Relaxed crystal structures

CsAuTeS2 (C2/c), relaxed in r2SCAN+rVV10:
{"group": "C2/c", "cell": {"a": 6.513, "b": 13.444, "c": 7.521, "beta": 108.36}, "sites": [["Cs", "4e", 0, 0.131, 0.25], ["Au", "4e", 0, 0.4155, 0.25], ["Te", "4e", 0, 0.7947, 0.25], ["S", "8f", 0.2224, 0.4085, 0.0658]]}

MgZn3Te4 (Pmn21), relaxed in r2SCAN+rVV10:
{"group": "Pmn2_1", "cell": {"a": 8.709, "b": 7.544, "c": 7.166}, "sites": [["Mg", "2a", 0, 0.8351, 0], ["Zn", "2a", 0, 0.172, 0.5004], ["Zn", "4b", 0.251, 0.335, -0.0005], ["Te", "2a", 0, 0.8377, 0.3881], ["Te", "2a", 0, 0.1812, 0.869], ["Te", "4b", 0.2418, 0.3387, 0.3683]]}

MgZn3Te4 (P-4m2), relaxed in r2SCAN+rVV10:
{"group": "P-4m2", "cell": {"a": 4.35, "c": 24.827}, "sites": [["Mg", "2g", 0, 0.5, 0.0685], ["Zn", "2g", 0, 0.5, 0.8022], ["Zn", "2g", 0, 0.5, 0.3187], ["Zn", "2g", 0, 0.5, 0.5604], ["Te", "1a", 0, 0, 0], ["Te", "2f", 0.5, 0.5, 0.1372], ["Te", "2e", 0, 0, 0.2583], ["Te", "2f", 0.5, 0.5, 0.3792], ["Te", "1d", 0, 0, 0.5]]}
